Relaxed surfaces of Sc3SbTe (P4/nmm)

Miller indices refer to the conventional cell with roughly a = 4.2 Å, c = 13.6 Å. A slab's termination, or an adsorbate's site, needn't be the most stable one. Unless it was free, the lattice is the bulk crystal's, which may come from another functional.

A (001) slab (4 Sb, 12 Sc and 4 Te atoms), relaxed in r2SCAN:
20
Lattice="4.1712 0 0 0 4.1712 0 0 0 39.9737" pbc="T T F"
Te 3.128 3.128 7.346
Sc 1.043 1.043 8.015
Sc 3.128 3.128 10.299
Sb 1.043 1.043 10.878
Sc 3.128 1.043 13.068
Sc 1.043 3.128 13.068
Sb 3.128 3.128 15.279
Sc 1.043 1.043 15.782
Sc 3.128 3.128 18.207
Te 1.043 1.043 18.674
Te 3.128 3.128 21.3
Sc 1.043 1.043 21.767
Sc 3.128 3.128 24.192
Sb 1.043 1.043 24.694
Sc 3.128 1.043 26.906
Sc 1.043 3.128 26.906
Sb 3.128 3.128 29.095
Sc 1.043 1.043 29.676
Sc 3.128 3.128 31.959
Te 1.043 1.043 32.628

A (111) slab (16 Sb, 48 Sc and 16 Te atoms), relaxed in r2SCAN:
80
Lattice="5.899 0 0 0 28.3154 0 0 0 25.518" pbc="T T F"
Sb 0 1.948 7.38
Sb 2.949 16.106 7.38
Sc 2.949 2.487 7.866
Sc 0 16.645 7.866
Te 2.949 5.341 7.955
Te 0 19.498 7.955
Sc 1.455 13.661 8.348
Sc 4.444 13.661 8.348
Sc 1.494 27.819 8.348
Sc 4.405 27.819 8.348
Sc 0 4.735 8.39
Sc 2.949 18.893 8.39
Te 0 7.838 8.518
Te 2.949 21.995 8.518
Sc 2.949 8.153 9.107
Sc 0 22.31 9.107
Sb 2.949 11.136 9.186
Sb 0 25.293 9.186
Sc 0 10.608 9.401
Sc 2.949 24.766 9.401
Sb 2.949 1.226 10.427
Sc 0 1.766 10.387
Sb 0 15.384 10.427
Sc 2.949 15.924 10.387
Sc 2.949 4.177 10.753
Sc 0 18.334 10.753
Te 0 4.554 11.203
Te 2.949 18.712 11.203
Sc 1.481 12.926 11.284
Sc 4.418 12.926 11.284
Sc 1.469 27.084 11.284
Sc 4.43 27.084 11.284
Sc 0 7.633 11.516
Sc 2.949 21.79 11.516
Te 2.949 7.123 11.743
Te 0 21.28 11.743
Sc 2.949 10.017 12.074
Sc 0 24.175 12.074
Sb 0 10.471 12.326
Sb 2.949 24.628 12.326
Sb 0 0.615 13.192
Sb 2.949 14.772 13.192
Sc 2.949 1.068 13.444
Sc 0 15.226 13.444
Te 2.949 3.963 13.775
Te 0 18.12 13.775
Sc 0 3.453 14.002
Sc 2.949 17.61 14.002
Sc 1.469 12.317 14.234
Sc 4.43 12.317 14.234
Sc 1.481 26.474 14.234
Sc 4.418 26.474 14.234
Te 0 6.531 14.315
Te 2.949 20.689 14.315
Sc 2.949 6.909 14.765
Sc 0 21.066 14.765
Sc 0 9.319 15.131
Sb 2.949 9.859 15.091
Sc 2.949 23.477 15.131
Sb 0 24.017 15.091
Sc 0 0.477 16.117
Sc 2.949 14.635 16.117
Sb 0 14.107 16.332
Sb 2.949 28.265 16.332
Sc 2.949 2.933 16.411
Sc 0 17.09 16.411
Te 0 3.248 17
Te 2.949 17.405 17
Sc 0 6.35 17.128
Sc 2.949 20.508 17.128
Sc 1.494 11.582 17.17
Sc 4.405 11.582 17.17
Sc 1.455 25.739 17.17
Sc 4.444 25.739 17.17
Te 2.949 5.745 17.563
Te 0 19.903 17.563
Sc 2.949 8.598 17.652
Sc 0 22.756 17.652
Sb 0 9.137 18.138
Sb 2.949 23.295 18.138

A (110) slab (16 Sb, 48 Sc and 16 Te atoms), relaxed in r2SCAN with the first 36 atoms held:
80
Lattice="5.899 0 0 0 27.6941 0 0 0 26.6979" pbc="T T F"
Sb 0 2.21 11.874
Sc 2.949 2.721 11.874
Sc 0 5.134 11.874
Te 2.949 5.613 11.874
Te 0 8.234 11.874
Sc 2.949 8.713 11.874
Sc 0 11.126 11.874
Sb 2.949 11.637 11.874
Sb 0 16.058 11.874
Sc 2.949 16.568 11.874
Sc 0 18.981 11.874
Te 2.949 19.46 11.874
Te 0 22.081 11.874
Sc 2.949 22.56 11.874
Sc 0 24.973 11.874
Sb 2.949 25.484 11.874
Sc 1.475 0 13.349
Sc 4.424 0 13.349
Sc 1.475 13.847 13.349
Sc 4.424 13.847 13.349
Sb 2.949 2.21 14.824
Sc 0 2.721 14.824
Sc 2.949 5.134 14.824
Te 0 5.613 14.824
Te 2.949 8.234 14.824
Sc 0 8.713 14.824
Sc 2.949 11.126 14.824
Sb 0 11.637 14.824
Sb 2.949 16.058 14.824
Sc 0 16.568 14.824
Sc 2.949 18.981 14.824
Te 0 19.46 14.824
Te 2.949 22.081 14.824
Sc 0 22.56 14.824
Sc 2.949 24.973 14.824
Sb 0 25.484 14.824
Sc 1.475 13.847 7.432
Sc 4.424 13.847 7.432
Te 0 5.653 8.744
Te 2.949 22.041 8.744
Sb 2.949 2.256 8.842
Te 2.949 8.268 8.779
Sb 0 11.578 8.762
Sb 2.949 16.116 8.762
Te 0 19.426 8.779
Sb 0 25.438 8.842
Sc 2.949 11.152 9.006
Sc 0 16.542 9.006
Sc 0 2.854 9.121
Sc 2.949 5.168 9.131
Sc 0 8.667 9.134
Sc 2.949 19.028 9.134
Sc 0 22.526 9.131
Sc 2.949 24.84 9.121
Sc 1.475 0 10.219
Sc 4.424 0 10.219
Sc 1.475 13.847 10.356
Sc 4.424 13.847 10.356
Sc 1.475 0 16.342
Sc 4.424 0 16.342
Sc 1.475 13.847 16.479
Sc 4.424 13.847 16.479
Sc 0 5.18 17.564
Sc 2.949 8.679 17.567
Sc 0 10.993 17.577
Sc 2.949 16.701 17.577
Sc 0 19.015 17.567
Sc 2.949 22.514 17.564
Sc 2.949 2.695 17.692
Sc 0 24.999 17.692
Sb 0 2.269 17.936
Te 2.949 5.579 17.919
Sb 2.949 11.591 17.856
Sb 0 16.103 17.856
Te 0 22.115 17.919
Sb 2.949 25.425 17.936
Te 0 8.194 17.954
Te 2.949 19.5 17.954
Sc 1.475 0 19.266
Sc 4.424 0 19.266

A (112) slab (16 Sb, 48 Sc and 16 Te atoms), relaxed in r2SCAN:
80
Lattice="5.899 0 0 0 30.1024 0 0 0 24.727" pbc="T T F"
Te 0 9.561 7.292
Te 0 24.612 7.292
Sb 2.949 2.696 7.746
Sb 2.949 17.748 7.746
Sc 2.949 9.907 7.988
Sc 2.949 24.958 7.988
Sc 1.448 0.169 8.276
Sc 4.451 0.169 8.276
Sc 0 3.106 8.313
Sc 1.448 15.221 8.276
Sc 4.451 15.221 8.276
Sc 0 18.157 8.313
Sb 2.949 12.684 8.601
Sb 2.949 27.735 8.601
Sc 0 12.104 8.658
Sc 0 27.156 8.658
Te 0 5.797 9.013
Te 0 20.848 9.013
Sc 2.949 5.144 9.352
Sc 2.949 20.196 9.352
Sc 0 8.669 10.116
Sc 0 23.721 10.116
Te 2.949 8.076 10.151
Te 2.949 23.127 10.151
Sb 0 1.462 10.646
Sb 0 16.513 10.646
Sc 2.949 1.962 10.711
Sc 2.949 17.013 10.711
Sc 1.483 13.937 11.008
Sc 4.416 13.937 11.008
Sc 1.483 28.989 11.008
Sc 4.416 28.989 11.008
Sc 2.949 10.877 11.125
Sc 2.949 25.928 11.125
Sb 0 11.304 11.479
Sb 0 26.355 11.479
Sc 0 4.236 11.637
Sc 0 19.287 11.637
Te 2.949 4.496 12.096
Te 2.949 19.547 12.096
Te 0 7.088 12.631
Te 0 22.139 12.631
Sc 2.949 7.347 13.09
Sc 2.949 22.399 13.09
Sb 2.949 0.279 13.248
Sb 2.949 15.331 13.248
Sc 0 0.706 13.602
Sc 0 15.758 13.602
Sc 1.467 12.697 13.719
Sc 4.432 12.697 13.719
Sc 1.467 27.748 13.719
Sc 4.432 27.748 13.719
Sc 0 9.621 14.016
Sc 0 24.673 14.016
Sb 2.949 10.121 14.081
Sb 2.949 25.173 14.081
Sc 2.949 2.914 14.611
Te 0 3.507 14.576
Sc 2.949 17.965 14.611
Te 0 18.558 14.576
Sc 0 6.439 15.375
Sc 0 21.49 15.375
Te 2.949 5.786 15.714
Te 2.949 20.838 15.714
Sb 0 13.951 16.126
Sc 2.949 14.53 16.069
Sb 0 29.002 16.126
Sc 2.949 29.581 16.069
Sc 2.949 8.478 16.414
Sc 2.949 23.529 16.414
Sc 1.501 11.414 16.451
Sc 4.398 11.414 16.451
Sc 1.501 26.465 16.451
Sc 4.398 26.465 16.451
Sc 0 1.676 16.739
Sc 0 16.727 16.739
Sb 0 8.887 16.981
Sb 0 23.938 16.981
Te 2.949 2.022 17.435
Te 2.949 17.073 17.435

A (110) slab (16 Sb, 48 Sc and 16 Te atoms), relaxed in r2SCAN with the first 40 atoms held:
80
Lattice="5.899 0 0 0 27.6941 0 0 0 25.2232" pbc="T T F"
Sb 0 2.21 10.399
Sc 2.949 2.721 10.399
Sc 0 5.134 10.399
Te 2.949 5.613 10.399
Te 0 8.234 10.399
Sc 2.949 8.713 10.399
Sc 0 11.126 10.399
Sb 2.949 11.637 10.399
Sb 0 16.058 10.399
Sc 2.949 16.568 10.399
Sc 0 18.981 10.399
Te 2.949 19.46 10.399
Te 0 22.081 10.399
Sc 2.949 22.56 10.399
Sc 0 24.973 10.399
Sb 2.949 25.484 10.399
Sc 1.475 0 11.874
Sc 4.424 0 11.874
Sc 1.475 13.847 11.874
Sc 4.424 13.847 11.874
Sb 2.949 2.21 13.349
Sc 0 2.721 13.349
Sc 2.949 5.134 13.349
Te 0 5.613 13.349
Te 2.949 8.234 13.349
Sc 0 8.713 13.349
Sc 2.949 11.126 13.349
Sb 0 11.637 13.349
Sb 2.949 16.058 13.349
Sc 0 16.568 13.349
Sc 2.949 18.981 13.349
Te 0 19.46 13.349
Te 2.949 22.081 13.349
Sc 0 22.56 13.349
Sc 2.949 24.973 13.349
Sb 0 25.484 13.349
Sc 1.475 0 14.824
Sc 4.424 0 14.824
Sc 1.475 13.847 14.824
Sc 4.424 13.847 14.824
Te 0 5.65 7.283
Te 2.949 8.197 7.283
Te 0 19.497 7.283
Te 2.949 22.045 7.283
Sb 2.949 2.242 7.366
Sb 0 11.605 7.366
Sb 2.949 16.089 7.366
Sb 0 25.453 7.366
Sc 0 2.848 7.643
Sc 2.949 10.999 7.643
Sc 0 16.696 7.643
Sc 2.949 24.846 7.643
Sc 2.949 5.141 7.658
Sc 0 8.706 7.658
Sc 2.949 18.988 7.658
Sc 0 22.553 7.658
Sc 1.475 0 8.75
Sc 4.424 0 8.75
Sc 1.475 13.847 8.75
Sc 4.424 13.847 8.75
Sc 0 5.215 16.093
Sc 2.949 8.632 16.093
Sc 0 19.062 16.093
Sc 2.949 22.479 16.093
Sc 2.949 2.694 16.209
Sc 0 11.153 16.209
Sc 2.949 16.541 16.209
Sc 0 25 16.209
Sb 0 2.279 16.445
Sb 2.949 11.568 16.445
Sb 0 16.126 16.445
Sb 2.949 25.415 16.445
Te 2.949 5.579 16.459
Te 0 8.268 16.459
Te 2.949 19.426 16.459
Te 0 22.115 16.459
Sc 1.475 0 17.754
Sc 4.424 0 17.754
Sc 1.475 13.847 17.754
Sc 4.424 13.847 17.754

A (112) slab (16 Sb, 48 Sc and 16 Te atoms), relaxed in r2SCAN with the first 32 atoms held:
80
Lattice="5.899 0 0 0 30.1024 0 0 0 27.4405" pbc="T T F"
Sb 0 11.284 11.497
Sb 0 26.335 11.497
Sc 0 4.145 11.662
Sc 0 19.196 11.662
Te 2.949 4.586 11.85
Te 2.949 19.637 11.85
Te 0 6.997 12.877
Te 0 22.048 12.877
Sc 2.949 7.438 13.065
Sc 2.949 22.489 13.065
Sb 2.949 0.3 13.23
Sb 2.949 15.351 13.23
Sc 0 0.77 13.43
Sc 0 15.821 13.43
Sc 1.475 12.739 13.72
Sc 4.424 12.739 13.72
Sc 1.475 27.79 13.72
Sc 4.424 27.79 13.72
Sc 0 9.658 14.01
Sc 0 24.709 14.01
Sb 2.949 10.128 14.211
Sb 2.949 25.179 14.211
Sc 2.949 2.989 14.376
Sc 2.949 18.04 14.376
Te 0 3.43 14.564
Te 0 18.481 14.564
Te 2.949 5.841 15.591
Te 2.949 20.892 15.591
Sc 0 6.282 15.778
Sc 0 21.333 15.778
Sb 0 14.195 15.943
Sb 0 29.246 15.943
Te 0 24.443 7.455
Sb 2.949 2.72 7.738
Sc 2.949 24.865 8.058
Sc 1.457 0.155 8.223
Sc 4.442 0.155 8.223
Sc 0 3.142 8.275
Sb 2.949 27.672 8.59
Sc 0 27.082 8.671
Te 0 5.882 8.997
Sc 2.949 5.29 9.162
Te 2.949 8.277 10.049
Te 2.949 23.1 10.215
Sc 0 23.747 10.346
Sb 0 16.536 10.415
Sc 0 8.493 10.537
Sb 0 1.442 10.558
Sc 2.949 1.944 10.692
Sc 2.949 16.971 10.898
Sc 1.485 13.958 10.959
Sc 4.414 13.958 10.959
Sc 1.481 28.969 10.975
Sc 4.418 28.969 10.975
Sc 2.949 25.904 11.217
Sc 2.949 10.833 11.4
Sc 2.949 29.696 16.041
Sc 2.949 14.626 16.223
Sc 1.481 11.561 16.465
Sc 4.418 11.561 16.465
Sc 2.949 23.559 16.542
Sc 1.485 26.571 16.482
Sc 4.414 26.571 16.482
Sc 2.949 8.483 16.748
Sc 0 1.934 16.903
Sb 0 8.985 16.883
Sb 0 23.994 17.025
Sc 0 16.783 17.094
Te 2.949 17.429 17.226
Te 2.949 2.15 17.392
Sc 2.949 5.137 18.278
Te 0 4.546 18.444
Sc 0 13.447 18.769
Sb 2.949 12.858 18.85
Sc 0 7.285 19.167
Sc 1.457 10.273 19.218
Sc 4.442 10.273 19.218
Sc 2.949 15.664 19.383
Sb 2.949 7.707 19.703
Te 0 16.087 19.985

A (100) slab (12 Sb, 36 Sc and 12 Te atoms), relaxed in r2SCAN:
60
Lattice="4.1712 0 0 0 27.6941 0 0 0 25.328" pbc="T T F"
Sc 1.043 0.08 7.204
Sc 1.043 13.927 7.204
Te 3.128 8.202 7.316
Te 3.128 22.049 7.316
Sb 3.128 2.326 7.366
Sb 3.128 16.173 7.366
Sc 3.128 11.127 7.513
Sc 3.128 24.974 7.513
Sc 3.128 5.252 7.896
Sc 3.128 19.099 7.896
Sc 3.128 0.043 9.4
Sc 1.043 8.627 9.394
Sc 3.128 13.89 9.4
Sc 1.043 22.474 9.394
Sc 1.043 2.672 9.452
Sb 1.043 11.65 9.462
Sc 1.043 16.519 9.452
Sb 1.043 25.497 9.462
Te 1.043 5.583 9.74
Te 1.043 19.43 9.74
Te 3.128 8.286 11.53
Te 3.128 22.133 11.53
Sc 1.043 0.001 11.59
Sb 3.128 2.201 11.632
Sc 3.128 11.181 11.568
Sc 1.043 13.848 11.59
Sb 3.128 16.048 11.632
Sc 3.128 25.028 11.568
Sc 3.128 5.159 11.731
Sc 3.128 19.006 11.731
Sc 1.043 8.688 13.597
Sc 1.043 22.535 13.597
Sc 3.128 -0.001 13.738
Sb 1.043 11.647 13.696
Sc 3.128 13.846 13.738
Sb 1.043 25.494 13.696
Sc 1.043 2.666 13.76
Te 1.043 5.561 13.798
Sc 1.043 16.513 13.76
Te 1.043 19.408 13.798
Te 3.128 8.264 15.588
Te 3.128 22.111 15.588
Sb 3.128 2.197 15.866
Sc 3.128 5.221 15.934
Sc 3.128 11.175 15.876
Sc 1.043 13.804 15.928
Sb 3.128 16.044 15.866
Sc 3.128 19.068 15.934
Sc 3.128 25.022 15.876
Sc 1.043 27.651 15.928
Sc 1.043 8.595 17.432
Sc 1.043 22.442 17.432
Sc 1.043 2.72 17.815
Sc 1.043 16.567 17.815
Te 1.043 5.645 18.012
Sb 1.043 11.522 17.962
Te 1.043 19.492 18.012
Sb 1.043 25.369 17.962
Sc 3.128 13.767 18.124
Sc 3.128 27.614 18.124
